Relaxed crystal structures

Zn15Sn16GeAs8P24 (P1), relaxed in r2SCANh:
{"group": "P1", "cell": {"a": 11.406, "b": 11.433, "c": 11.451, "alpha": 90.68, "beta": 89.72, "gamma": 89.62}, "sites": [["Ge", "1a", 0.1462, -0.0095, 0.3547], ["Zn", "1a", 0.1281, 0.0006, 0.8718], ["Zn", "1a", 0.1287, 0.5014, 0.3705], ["Zn", "1a", 0.1276, 0.4981, 0.8666], ["Zn", "1a", 0.8672, 0.0018, 0.1272], ["Zn", "1a", 0.8746, -0.0045, 0.6263], ["Zn", "1a", 0.8691, 0.5013, 0.1291], ["Zn", "1a", 0.8711, 0.4975, 0.6282], ["Zn", "1a", 0.6292, 0.2509, 0.1181], ["Zn", "1a", 0.6308, 0.2481, 0.6186], ["Zn", "1a", 0.627, 0.7521, 0.1224], ["Zn", "1a", 0.6289, 0.7485, 0.6208], ["Zn", "1a", 0.3749, 0.2556, 0.3817], ["Zn", "1a", 0.3729, 0.2511, 0.8778], ["Zn", "1a", 0.3709, 0.7484, 0.3823], ["Zn", "1a", 0.3708, 0.7503, 0.883], ["Sn", "1a", 0.1265, 0.2667, 0.1183], ["Sn", "1a", 0.1298, 0.2523, 0.6234], ["Sn", "1a", 0.1241, 0.7552, 0.1261], ["Sn", "1a", 0.1262, 0.75, 0.6361], ["Sn", "1a", 0.8782, 0.2531, 0.3689], ["Sn", "1a", 0.8746, 0.2547, 0.8712], ["Sn", "1a", 0.8701, 0.7524, 0.3749], ["Sn", "1a", 0.8728, 0.7551, 0.8742], ["Sn", "1a", 0.6246, 0.006, 0.3767], ["Sn", "1a", 0.6289, 0.0051, 0.8743], ["Sn", "1a", 0.6274, 0.5029, 0.3758], ["Sn", "1a", 0.6261, 0.5061, 0.8765], ["Sn", "1a", 0.3747, 0.0116, 0.1213], ["Sn", "1a", 0.3763, 0.0033, 0.6283], ["Sn", "1a", 0.3741, 0.5067, 0.1228], ["Sn", "1a", 0.3756, 0.5062, 0.6247], ["As", "1a", -0.0004, 0.1184, 0.0013], ["As", "1a", 1.0073, 0.1085, 0.4916], ["As", "1a", -0.001, 0.6145, -0.0014], ["As", "1a", -0.0005, 0.6161, 0.502], ["As", "1a", 0.5, 0.3662, 0.2487], ["As", "1a", 0.5021, 0.3655, 0.7486], ["As", "1a", 0.4949, 0.8688, 0.251], ["As", "1a", 0.501, 0.8638, 0.7528], ["P", "1a", -0.001, 0.3919, 0.2492], ["P", "1a", 0, 0.3847, 0.7464], ["P", "1a", 0.9875, 0.8835, 0.247], ["P", "1a", -0.0011, 0.8878, 0.753], ["P", "1a", 0.502, 0.1395, -0.0032], ["P", "1a", 0.4973, 0.1375, 0.5018], ["P", "1a", 0.5003, 0.6393, 0.0017], ["P", "1a", 0.5009, 0.6368, 0.5002], ["P", "1a", 0.2567, 0.1522, 0.2465], ["P", "1a", 0.2499, 0.1287, 0.7604], ["P", "1a", 0.2487, 0.6305, 0.2592], ["P", "1a", 0.2514, 0.6254, 0.7647], ["P", "1a", 0.7475, 0.1294, 0.241], ["P", "1a", 0.7528, 0.1274, 0.7379], ["P", "1a", 0.7466, 0.6286, 0.2417], ["P", "1a", 0.7501, 0.6277, 0.7411], ["P", "1a", 0.7502, 0.3793, 0.0073], ["P", "1a", 0.7523, 0.3751, 0.5071], ["P", "1a", 0.7483, 0.8791, 0.0094], ["P", "1a", 0.7475, 0.8789, 0.5092], ["P", "1a", 0.2501, 0.3814, 0.492], ["P", "1a", 0.2517, 0.3846, 0.9846], ["P", "1a", 0.2522, 0.8692, 0.5071], ["P", "1a", 0.2484, 0.881, 0.9939]]}

PdZn15Sn16As8P24 (P1), relaxed in r2SCANh:
{"group": "P1", "cell": {"a": 11.379, "b": 11.424, "c": 11.455, "alpha": 90.42, "beta": 90.04, "gamma": 90.02}, "sites": [["Pd", "1a", 0.1417, -0.001, 0.3692], ["Zn", "1a", 0.1287, 0.0003, 0.8706], ["Zn", "1a", 0.1286, 0.5004, 0.3704], ["Zn", "1a", 0.1294, 0.5002, 0.8703], ["Zn", "1a", 0.8731, 0.002, 0.1313], ["Zn", "1a", 0.8723, -0.0031, 0.629], ["Zn", "1a", 0.8702, 0.501, 0.1301], ["Zn", "1a", 0.8702, 0.4995, 0.629], ["Zn", "1a", 0.6294, 0.2505, 0.12], ["Zn", "1a", 0.6284, 0.2487, 0.6186], ["Zn", "1a", 0.6286, 0.7517, 0.122], ["Zn", "1a", 0.6294, 0.7498, 0.6206], ["Zn", "1a", 0.369, 0.2493, 0.3792], ["Zn", "1a", 0.3726, 0.2502, 0.8786], ["Zn", "1a", 0.3694, 0.7504, 0.3804], ["Zn", "1a", 0.3724, 0.7501, 0.8809], ["Sn", "1a", 0.1262, 0.2605, 0.122], ["Sn", "1a", 0.127, 0.255, 0.6264], ["Sn", "1a", 0.127, 0.7579, 0.1278], ["Sn", "1a", 0.1263, 0.7515, 0.6314], ["Sn", "1a", 0.8768, 0.2547, 0.3726], ["Sn", "1a", 0.8742, 0.2559, 0.8725], ["Sn", "1a", 0.8771, 0.7571, 0.3734], ["Sn", "1a", 0.8742, 0.7554, 0.8746], ["Sn", "1a", 0.6255, 0.0057, 0.3765], ["Sn", "1a", 0.6278, 0.0057, 0.8764], ["Sn", "1a", 0.6262, 0.5056, 0.3766], ["Sn", "1a", 0.6262, 0.5059, 0.8766], ["Sn", "1a", 0.3731, 0.0084, 0.1229], ["Sn", "1a", 0.3728, 0.0032, 0.6236], ["Sn", "1a", 0.3748, 0.5065, 0.123], ["Sn", "1a", 0.3749, 0.5053, 0.6236], ["As", "1a", -0.0004, 0.1176, -0.0007], ["As", "1a", 0.0031, 0.1119, 0.4976], ["As", "1a", 0, 0.6168, 0.0011], ["As", "1a", -0.0005, 0.6157, 0.5007], ["As", "1a", 0.499, 0.3658, 0.2496], ["As", "1a", 0.5011, 0.3658, 0.749], ["As", "1a", 0.4971, 0.8678, 0.2502], ["As", "1a", 0.5008, 0.8658, 0.7507], ["P", "1a", -0.0005, 0.3888, 0.2491], ["P", "1a", -0.0005, 0.3879, 0.7495], ["P", "1a", 0.0035, 0.8929, 0.2532], ["P", "1a", -0.0003, 0.8864, 0.7513], ["P", "1a", 0.5011, 0.1382, -0.001], ["P", "1a", 0.4971, 0.1361, 0.4995], ["P", "1a", 0.5012, 0.6383, 0.0009], ["P", "1a", 0.4995, 0.638, 0.5002], ["P", "1a", 0.245, 0.1339, 0.2529], ["P", "1a", 0.2502, 0.1286, 0.7582], ["P", "1a", 0.2497, 0.629, 0.2579], ["P", "1a", 0.2518, 0.6267, 0.7609], ["P", "1a", 0.7494, 0.1293, 0.2423], ["P", "1a", 0.7509, 0.1285, 0.7398], ["P", "1a", 0.7494, 0.6301, 0.2426], ["P", "1a", 0.7498, 0.6288, 0.7423], ["P", "1a", 0.7501, 0.3793, 0.0077], ["P", "1a", 0.7499, 0.3776, 0.5073], ["P", "1a", 0.751, 0.8796, 0.0098], ["P", "1a", 0.7497, 0.8785, 0.5073], ["P", "1a", 0.2494, 0.3791, 0.4919], ["P", "1a", 0.2516, 0.3813, 0.9889], ["P", "1a", 0.2448, 0.8739, 0.4968], ["P", "1a", 0.25, 0.8795, 0.9918]]}

TiZn16Sn15As8P24 (P1), relaxed in r2SCANh:
{"group": "P1", "cell": {"a": 11.381, "b": 11.373, "c": 11.385, "alpha": 90.05, "beta": 89.99, "gamma": 90.01}, "sites": [["Zn", "1a", 0.129, 0, 0.37], ["Zn", "1a", 0.1275, -0.001, 0.8719], ["Zn", "1a", 0.1282, 0.4973, 0.3669], ["Zn", "1a", 0.1291, 0.4977, 0.8695], ["Zn", "1a", 0.8727, -0.0005, 0.1279], ["Zn", "1a", 0.87, -0.0012, 0.6296], ["Zn", "1a", 0.8715, 0.4984, 0.1295], ["Zn", "1a", 0.8704, 0.4985, 0.6287], ["Zn", "1a", 0.6286, 0.2487, 0.1197], ["Zn", "1a", 0.6291, 0.2487, 0.6198], ["Zn", "1a", 0.6288, 0.749, 0.1196], ["Zn", "1a", 0.6287, 0.7486, 0.6196], ["Zn", "1a", 0.369, 0.248, 0.3783], ["Zn", "1a", 0.3685, 0.2493, 0.8798], ["Zn", "1a", 0.3705, 0.7487, 0.379], ["Zn", "1a", 0.3708, 0.7486, 0.8792], ["Ti", "1a", 0.1283, 0.2563, 0.1278], ["Sn", "1a", 0.1251, 0.2546, 0.6261], ["Sn", "1a", 0.1255, 0.7546, 0.1261], ["Sn", "1a", 0.1253, 0.7546, 0.626], ["Sn", "1a", 0.8748, 0.2541, 0.3712], ["Sn", "1a", 0.8759, 0.2547, 0.8746], ["Sn", "1a", 0.8742, 0.7551, 0.3724], ["Sn", "1a", 0.8739, 0.7545, 0.8728], ["Sn", "1a", 0.6254, 0.0047, 0.3758], ["Sn", "1a", 0.6252, 0.0052, 0.8766], ["Sn", "1a", 0.6255, 0.5045, 0.3757], ["Sn", "1a", 0.6254, 0.5042, 0.8762], ["Sn", "1a", 0.3725, 0.0058, 0.1226], ["Sn", "1a", 0.3737, 0.005, 0.6232], ["Sn", "1a", 0.3727, 0.5035, 0.1224], ["Sn", "1a", 0.3737, 0.5042, 0.6222], ["As", "1a", 0.0071, 0.1231, 0.0066], ["As", "1a", -0.0008, 0.1138, 0.4998], ["As", "1a", -0.0001, 0.6139, -0.0008], ["As", "1a", -0.0003, 0.6134, 0.4983], ["As", "1a", 0.4992, 0.3638, 0.2495], ["As", "1a", 0.4989, 0.3637, 0.7497], ["As", "1a", 0.4989, 0.8647, 0.249], ["As", "1a", 0.4999, 0.8643, 0.7495], ["P", "1a", 0.0033, 0.3806, 0.2436], ["P", "1a", -0.0005, 0.3878, 0.7492], ["P", "1a", 0.0002, 0.8881, 0.2493], ["P", "1a", -0.0006, 0.8881, 0.7499], ["P", "1a", 0.4989, 0.1384, -0.0007], ["P", "1a", 0.4991, 0.1379, 0.499], ["P", "1a", 0.4994, 0.637, -0.0004], ["P", "1a", 0.4997, 0.6376, 0.4993], ["P", "1a", 0.2444, 0.1316, 0.2527], ["P", "1a", 0.2486, 0.1276, 0.7588], ["P", "1a", 0.2496, 0.6278, 0.2584], ["P", "1a", 0.2498, 0.6275, 0.7584], ["P", "1a", 0.7498, 0.1272, 0.2396], ["P", "1a", 0.7504, 0.1283, 0.7418], ["P", "1a", 0.7501, 0.6277, 0.2402], ["P", "1a", 0.7495, 0.6276, 0.7404], ["P", "1a", 0.7498, 0.3778, 0.0089], ["P", "1a", 0.7502, 0.3773, 0.5074], ["P", "1a", 0.7503, 0.8785, 0.0085], ["P", "1a", 0.7495, 0.8778, 0.5083], ["P", "1a", 0.2488, 0.3775, 0.49], ["P", "1a", 0.2442, 0.3741, 0.9959], ["P", "1a", 0.2497, 0.8781, 0.4903], ["P", "1a", 0.2495, 0.8775, 0.9903]]}

Zn16PbSn15As8P24 (P1), relaxed in r2SCANh:
{"group": "P1", "cell": {"a": 11.427, "b": 11.392, "c": 11.413, "alpha": 90, "beta": 90.01, "gamma": 90.01}, "sites": [["Zn", "1a", 0.129, 0, 0.37], ["Zn", "1a", 0.1295, 0.0004, 0.8684], ["Zn", "1a", 0.1293, 0.5017, 0.3703], ["Zn", "1a", 0.129, 0.5021, 0.8687], ["Zn", "1a", 0.8695, 0.0004, 0.1294], ["Zn", "1a", 0.871, 0.0012, 0.6286], ["Zn", "1a", 0.8695, 0.5019, 0.1289], ["Zn", "1a", 0.8708, 0.5011, 0.6291], ["Zn", "1a", 0.629, 0.2511, 0.1194], ["Zn", "1a", 0.6287, 0.2511, 0.6194], ["Zn", "1a", 0.6293, 0.7512, 0.1193], ["Zn", "1a", 0.629, 0.7511, 0.6194], ["Zn", "1a", 0.372, 0.2511, 0.3796], ["Zn", "1a", 0.3722, 0.251, 0.8781], ["Zn", "1a", 0.3708, 0.7509, 0.3788], ["Zn", "1a", 0.3709, 0.7513, 0.8789], ["Pb", "1a", 0.125, 0.2566, 0.1254], ["Sn", "1a", 0.1257, 0.2569, 0.6258], ["Sn", "1a", 0.1255, 0.7569, 0.1258], ["Sn", "1a", 0.1256, 0.7569, 0.6258], ["Sn", "1a", 0.8732, 0.2575, 0.3736], ["Sn", "1a", 0.8732, 0.2567, 0.8714], ["Sn", "1a", 0.8742, 0.7569, 0.3726], ["Sn", "1a", 0.8744, 0.7569, 0.8724], ["Sn", "1a", 0.6258, 0.0067, 0.376], ["Sn", "1a", 0.6256, 0.0068, 0.8756], ["Sn", "1a", 0.6254, 0.507, 0.376], ["Sn", "1a", 0.6258, 0.5072, 0.8758], ["Sn", "1a", 0.3752, 0.0059, 0.1229], ["Sn", "1a", 0.3742, 0.0068, 0.6224], ["Sn", "1a", 0.3751, 0.5079, 0.1219], ["Sn", "1a", 0.3741, 0.5071, 0.6225], ["As", "1a", -0.004, 0.1124, -0.0045], ["As", "1a", 0, 0.1167, 0.4989], ["As", "1a", -0.0003, 0.6164, -0.0007], ["As", "1a", -0.0002, 0.6167, 0.4995], ["As", "1a", 0.4999, 0.3667, 0.2489], ["As", "1a", 0.5005, 0.3669, 0.7487], ["As", "1a", 0.5007, 0.8657, 0.2495], ["As", "1a", 0.4999, 0.8664, 0.749], ["P", "1a", -0.0037, 0.3937, 0.2526], ["P", "1a", 0, 0.3897, 0.7492], ["P", "1a", -0.0003, 0.8897, 0.2491], ["P", "1a", -0.0001, 0.8896, 0.7487], ["P", "1a", 0.5001, 0.1394, -0.0007], ["P", "1a", 0.5004, 0.1394, 0.4996], ["P", "1a", 0.5007, 0.6406, -0.0012], ["P", "1a", 0.4998, 0.6398, 0.4992], ["P", "1a", 0.2535, 0.1266, 0.2615], ["P", "1a", 0.2503, 0.1302, 0.7579], ["P", "1a", 0.25, 0.6299, 0.2577], ["P", "1a", 0.2501, 0.6306, 0.7576], ["P", "1a", 0.7497, 0.1303, 0.2408], ["P", "1a", 0.7491, 0.1298, 0.7395], ["P", "1a", 0.7492, 0.6306, 0.2407], ["P", "1a", 0.75, 0.6302, 0.7403], ["P", "1a", 0.7499, 0.3799, 0.0077], ["P", "1a", 0.7492, 0.3804, 0.5087], ["P", "1a", 0.7497, 0.8797, 0.0076], ["P", "1a", 0.7502, 0.8799, 0.508], ["P", "1a", 0.2501, 0.3799, 0.4904], ["P", "1a", 0.2536, 0.3833, 0.9864], ["P", "1a", 0.25, 0.8796, 0.4907], ["P", "1a", 0.2499, 0.8801, 0.9906]]}

Zn12Sn12BiAs6P17 (C2), relaxed in r2SCANh:
{"group": "C2", "cell": {"a": 12.838, "b": 17.157, "c": 11.472, "beta": 116.51}, "sites": [["Bi", "2a", 0, 0.2702, 0], ["Zn", "4c", 0.1289, 0, 0.1837], ["Zn", "4c", 0.1501, 0.3433, 0.2132], ["Zn", "4c", 0.126, 0.6659, 0.1857], ["Zn", "4c", 0.1265, 0.0012, 0.6807], ["Zn", "4c", 0.1293, 0.3325, 0.6842], ["Zn", "4c", 0.1298, 0.6665, 0.6867], ["Sn", "4c", 0.1334, 0.1655, 0.9353], ["Sn", "4c", 0.1225, 0.5022, 0.9374], ["Sn", "4c", 0.1271, 0.8369, 0.9431], ["Sn", "4c", 0.1259, 0.1712, 0.4401], ["Sn", "4c", 0.1266, 0.5057, 0.4436], ["Sn", "4c", 0.1216, 0.8371, 0.4326], ["As", "4c", 0.0019, 0.0758, 0.254], ["As", "4c", 0.0031, 0.4113, 0.2565], ["As", "4c", -0.0045, 0.7437, 0.2456], ["P", "2a", 0, 0.5913, 0], ["P", "2a", 0, 0.9258, 0], ["P", "2b", 0, 0.2592, 0.5], ["P", "2b", 0, 0.5948, 0.5], ["P", "2b", 0, 0.9245, 0.5], ["P", "4c", 0.253, 0.0837, 0.1335], ["P", "4c", 0.2552, 0.4226, 0.1342], ["P", "4c", 0.2468, 0.7518, 0.1376], ["P", "4c", 0.2505, 0.0862, 0.633], ["P", "4c", 0.2506, 0.4194, 0.6354], ["P", "4c", 0.2437, 0.7523, 0.6248]]}

Zn12Sn12BiAs6P17 (P1), relaxed in r2SCANh:
{"group": "P1", "cell": {"a": 11.478, "b": 11.454, "c": 10.728, "alpha": 74.53, "beta": 57.66, "gamma": 90.02}, "sites": [["Bi", "1a", 0.0671, 0.0371, 0.3658], ["Zn", "1a", 0.8819, 0.3779, 0.4917], ["Zn", "1a", 0.8533, 0.8524, 0.5154], ["Zn", "1a", 0.7816, 0.4591, 0.1739], ["Zn", "1a", 0.7851, 0.9586, 0.1717], ["Zn", "1a", 0.451, 0.2895, 0.8397], ["Zn", "1a", 0.4481, 0.7864, 0.8409], ["Zn", "1a", 0.549, 0.2072, 0.1603], ["Zn", "1a", 0.5505, 0.709, 0.1596], ["Zn", "1a", 0.2166, 0.0426, 0.832], ["Zn", "1a", 0.2165, 0.5467, 0.8243], ["Zn", "1a", 0.126, 0.1356, 0.5284], ["Zn", "1a", 0.1184, 0.6235, 0.5052], ["Sn", "1a", 0.0391, 0.2249, 0.1592], ["Sn", "1a", 0.0406, 0.7132, 0.1695], ["Sn", "1a", 0.7129, 0.0481, 0.8322], ["Sn", "1a", 0.7047, 0.5423, 0.8406], ["Sn", "1a", 0.6255, 0.1328, 0.4966], ["Sn", "1a", 0.6232, 0.6285, 0.4976], ["Sn", "1a", 0.3752, 0.382, 0.5027], ["Sn", "1a", 0.3761, 0.8804, 0.501], ["Sn", "1a", 0.2909, 0.4649, 0.1643], ["Sn", "1a", 0.3053, 0.9593, 0.1548], ["Sn", "1a", 0.9562, 0.3012, 0.8325], ["Sn", "1a", 0.958, 0.7976, 0.8319], ["As", "1a", -0.0003, 0.1187, -0.0036], ["As", "1a", -0.0006, 0.6156, 0.0001], ["As", "1a", 0.6662, 0.4483, 0.667], ["As", "1a", 0.6589, 0.9491, 0.6725], ["As", "1a", 0.3378, 0.2856, 0.3316], ["As", "1a", 0.3372, 0.7789, 0.3333], ["P", "1a", 0.83, 0.3097, 0.3322], ["P", "1a", 0.829, 0.8015, 0.3324], ["P", "1a", 0.5055, 0.1382, -0.0048], ["P", "1a", 0.4996, 0.6377, 0.0005], ["P", "1a", 0.1663, 0.4728, 0.6666], ["P", "1a", 0.1688, 0.9686, 0.6737], ["P", "1a", 0.0773, 0.5429, 0.3447], ["P", "1a", 0.5892, 0.0484, 0.3219], ["P", "1a", 0.588, 0.5486, 0.3218], ["P", "1a", 0.2583, 0.3867, 0.983], ["P", "1a", 0.2567, 0.8782, 0.9876], ["P", "1a", 0.7413, 0.3745, 0.0165], ["P", "1a", 0.7452, 0.8766, 0.0105], ["P", "1a", 0.4109, 0.2097, 0.6779], ["P", "1a", 0.4125, 0.71, 0.6754], ["P", "1a", 0.923, 0.2203, 0.6555], ["P", "1a", 0.9187, 0.7088, 0.661]]}

Zn12TlSn12As6P17 (P1), relaxed in r2SCANh:
{"group": "P1", "cell": {"a": 11.429, "b": 11.452, "c": 10.742, "alpha": 74.82, "beta": 57.86, "gamma": 90.68}, "sites": [["Tl", "1a", 0.0527, 0.0385, 0.3994], ["Zn", "1a", 0.8815, 0.3784, 0.4887], ["Zn", "1a", 0.8347, 0.8359, 0.5392], ["Zn", "1a", 0.7786, 0.4599, 0.1764], ["Zn", "1a", 0.7876, 0.9612, 0.1706], ["Zn", "1a", 0.4494, 0.2899, 0.8413], ["Zn", "1a", 0.4498, 0.7852, 0.8403], ["Zn", "1a", 0.5458, 0.2043, 0.1602], ["Zn", "1a", 0.5491, 0.7088, 0.1609], ["Zn", "1a", 0.2168, 0.0408, 0.8371], ["Zn", "1a", 0.2171, 0.547, 0.8233], ["Zn", "1a", 0.1169, 0.1358, 0.5603], ["Zn", "1a", 0.1238, 0.6237, 0.501], ["Sn", "1a", 0.0415, 0.2175, 0.1696], ["Sn", "1a", 0.0443, 0.7132, 0.1667], ["Sn", "1a", 0.7089, 0.0481, 0.8382], ["Sn", "1a", 0.7031, 0.5395, 0.8423], ["Sn", "1a", 0.627, 0.1369, 0.4925], ["Sn", "1a", 0.6235, 0.6294, 0.4976], ["Sn", "1a", 0.3709, 0.3782, 0.5046], ["Sn", "1a", 0.3776, 0.8792, 0.4977], ["Sn", "1a", 0.2893, 0.4641, 0.1619], ["Sn", "1a", 0.2862, 0.9629, 0.1678], ["Sn", "1a", 0.9532, 0.3015, 0.8397], ["Sn", "1a", 0.9568, 0.7975, 0.8351], ["As", "1a", 0.0016, 0.1206, -0.0025], ["As", "1a", -0.0017, 0.615, 0.0005], ["As", "1a", 0.6667, 0.4487, 0.6652], ["As", "1a", 0.6606, 0.9538, 0.6702], ["As", "1a", 0.3291, 0.2791, 0.332], ["As", "1a", 0.3388, 0.7815, 0.3279], ["P", "1a", 0.8317, 0.3127, 0.3272], ["P", "1a", 0.8356, 0.8056, 0.3309], ["P", "1a", 0.4999, 0.1356, -0.0025], ["P", "1a", 0.5006, 0.6368, 0.0004], ["P", "1a", 0.1655, 0.4725, 0.6665], ["P", "1a", 0.1714, 0.9652, 0.6779], ["P", "1a", 0.0782, 0.5431, 0.3433], ["P", "1a", 0.5901, 0.0491, 0.3206], ["P", "1a", 0.5852, 0.5482, 0.3227], ["P", "1a", 0.2567, 0.3874, 0.9809], ["P", "1a", 0.2612, 0.8775, 0.9866], ["P", "1a", 0.737, 0.3742, 0.0208], ["P", "1a", 0.7448, 0.8765, 0.0122], ["P", "1a", 0.4109, 0.2093, 0.6775], ["P", "1a", 0.414, 0.7114, 0.6736], ["P", "1a", 0.9178, 0.2235, 0.6614], ["P", "1a", 0.9215, 0.7058, 0.663]]}

Zn12Sn12As6P17N (P1), relaxed in r2SCANh:
{"group": "P1", "cell": {"a": 11.334, "b": 11.295, "c": 10.597, "alpha": 74.52, "beta": 57.66, "gamma": 89.93}, "sites": [["N", "1a", 0.0869, 0.0477, 0.3259], ["Zn", "1a", 0.8833, 0.375, 0.4954], ["Zn", "1a", 0.9122, 0.9019, 0.4705], ["Zn", "1a", 0.7881, 0.4539, 0.1723], ["Zn", "1a", 0.7839, 0.9555, 0.1743], ["Zn", "1a", 0.451, 0.2915, 0.8396], ["Zn", "1a", 0.4544, 0.7945, 0.8388], ["Zn", "1a", 0.5489, 0.2127, 0.1601], ["Zn", "1a", 0.5469, 0.7111, 0.1612], ["Zn", "1a", 0.2143, 0.0437, 0.8216], ["Zn", "1a", 0.2146, 0.5389, 0.8306], ["Zn", "1a", 0.1101, 0.1113, 0.4821], ["Zn", "1a", 0.1177, 0.6239, 0.5072], ["Sn", "1a", 0.0455, 0.1956, 0.1848], ["Sn", "1a", 0.043, 0.7149, 0.168], ["Sn", "1a", 0.7014, 0.046, 0.8406], ["Sn", "1a", 0.7117, 0.5519, 0.8304], ["Sn", "1a", 0.6255, 0.1307, 0.4988], ["Sn", "1a", 0.6281, 0.6348, 0.4979], ["Sn", "1a", 0.374, 0.3786, 0.5016], ["Sn", "1a", 0.3731, 0.8798, 0.5037], ["Sn", "1a", 0.2932, 0.4648, 0.164], ["Sn", "1a", 0.2711, 0.9743, 0.18], ["Sn", "1a", 0.9615, 0.2945, 0.8305], ["Sn", "1a", 0.9591, 0.7988, 0.8308], ["As", "1a", 0.0011, 0.1116, 0.0049], ["As", "1a", 0.001, 0.6154, 0.0001], ["As", "1a", 0.6677, 0.449, 0.666], ["As", "1a", 0.6768, 0.9491, 0.6595], ["As", "1a", 0.3278, 0.2779, 0.335], ["As", "1a", 0.3284, 0.7873, 0.3324], ["P", "1a", 0.8389, 0.2997, 0.334], ["P", "1a", 0.8388, 0.8105, 0.334], ["P", "1a", 0.4923, 0.1397, 0.0064], ["P", "1a", 0.5005, 0.64, -0.0006], ["P", "1a", 0.1669, 0.4715, 0.667], ["P", "1a", 0.1641, 0.9762, 0.6576], ["P", "1a", 0.078, 0.5427, 0.3457], ["P", "1a", 0.5888, 0.0488, 0.3216], ["P", "1a", 0.5905, 0.5487, 0.3213], ["P", "1a", 0.2516, 0.3751, 0.9958], ["P", "1a", 0.2549, 0.8873, 0.9902], ["P", "1a", 0.7472, 0.3775, 0.0076], ["P", "1a", 0.7428, 0.8757, 0.0137], ["P", "1a", 0.4105, 0.209, 0.6792], ["P", "1a", 0.4091, 0.7087, 0.6824], ["P", "1a", 0.9226, 0.209, 0.654], ["P", "1a", 0.9267, 0.7232, 0.6476]]}

Zn16Sn16As8P23N (P2), relaxed in r2SCANh:
{"group": "P2", "cell": {"a": 11.343, "b": 11.33, "c": 11.345, "beta": 89.96}, "sites": [["N", "1a", 0, 0.3737, 0], ["Zn", "2e", 0.1287, 0.0001, 0.121], ["Zn", "2e", 0.1094, 0.4826, 0.1026], ["Zn", "2e", 0.1286, 0.0007, 0.622], ["Zn", "2e", 0.1288, 0.5005, 0.6208], ["Zn", "2e", 0.3698, 0.2507, 0.1307], ["Zn", "2e", 0.3681, 0.7473, 0.1285], ["Zn", "2e", 0.3673, 0.2507, 0.6321], ["Zn", "2e", 0.3711, 0.7499, 0.6299], ["Sn", "2e", 0.113, 0.2676, 0.8897], ["Sn", "2e", 0.1261, 0.7553, 0.877], ["Sn", "2e", 0.1257, 0.2558, 0.3763], ["Sn", "2e", 0.1259, 0.7532, 0.3745], ["Sn", "2e", 0.3721, 0.0089, 0.874], ["Sn", "2e", 0.3734, 0.5061, 0.8743], ["Sn", "2e", 0.3746, 0.006, 0.3731], ["Sn", "2e", 0.3726, 0.505, 0.3705], ["As", "2e", -0.0009, 0.12, 0.2455], ["As", "2e", -0.0001, 0.6114, 0.2455], ["As", "1c", 0.5, 0.3648, 0], ["As", "1c", 0.5, 0.8662, 0], ["As", "1d", 0.5, 0.3647, 0.5], ["As", "1d", 0.5, 0.8651, 0.5], ["P", "1a", 0, 0.8888, 0], ["P", "1b", 0, 0.389, 0.5], ["P", "1b", 0, 0.8872, 0.5], ["P", "2e", 0.5004, 0.1403, 0.25], ["P", "2e", 0.4999, 0.6389, 0.2489], ["P", "2e", 0.2458, 0.1329, 0.0106], ["P", "2e", 0.2434, 0.6226, 0.0106], ["P", "2e", 0.2494, 0.1289, 0.5091], ["P", "2e", 0.2504, 0.6282, 0.5086], ["P", "2e", 0.2445, 0.3797, 0.2368], ["P", "2e", 0.2499, 0.8788, 0.2405], ["P", "2e", 0.2443, 0.3794, 0.7469], ["P", "2e", 0.2501, 0.8793, 0.7416]]}

Zn16Sn16BiAs8P23 (P2), relaxed in r2SCANh:
{"group": "P2", "cell": {"a": 11.469, "b": 11.423, "c": 11.457, "beta": 89.98}, "sites": [["Bi", "1a", 0, 0.4062, 0], ["Zn", "2e", 0.1295, 0.0001, 0.1201], ["Zn", "2e", 0.1488, 0.516, 0.1379], ["Zn", "2e", 0.1298, -0.0003, 0.6193], ["Zn", "2e", 0.1297, 0.4988, 0.62], ["Zn", "2e", 0.3718, 0.2487, 0.1286], ["Zn", "2e", 0.3732, 0.7523, 0.1309], ["Zn", "2e", 0.3733, 0.249, 0.6282], ["Zn", "2e", 0.3709, 0.7499, 0.6298], ["Sn", "2e", 0.1331, 0.2491, 0.8695], ["Sn", "2e", 0.1251, 0.7565, 0.8764], ["Sn", "2e", 0.1252, 0.2553, 0.3769], ["Sn", "2e", 0.1256, 0.7585, 0.3793], ["Sn", "2e", 0.3755, 0.0036, 0.8733], ["Sn", "2e", 0.3751, 0.5049, 0.872], ["Sn", "2e", 0.3742, 0.0056, 0.3734], ["Sn", "2e", 0.3758, 0.5061, 0.3762], ["As", "2e", 0, 0.1125, 0.2525], ["As", "2e", 0.0008, 0.6185, 0.2538], ["As", "1c", 0.5, 0.3656, 0], ["As", "1c", 0.5, 0.8648, 0], ["As", "1d", 0.5, 0.3653, 0.5], ["As", "1d", 0.5, 0.8655, 0.5], ["P", "1a", 0, 0.8889, 0], ["P", "1b", 0, 0.3884, 0.5], ["P", "1b", 0, 0.8912, 0.5], ["P", "2e", 0.5, 0.1373, 0.2499], ["P", "2e", 0.4997, 0.6383, 0.2509], ["P", "2e", 0.2527, 0.1261, 0.0074], ["P", "2e", 0.2555, 0.6338, 0.0066], ["P", "2e", 0.2506, 0.129, 0.5084], ["P", "2e", 0.2498, 0.6294, 0.5094], ["P", "2e", 0.2548, 0.3777, 0.2453], ["P", "2e", 0.2499, 0.879, 0.2419], ["P", "2e", 0.2538, 0.378, 0.7374], ["P", "2e", 0.2499, 0.8786, 0.741]]}
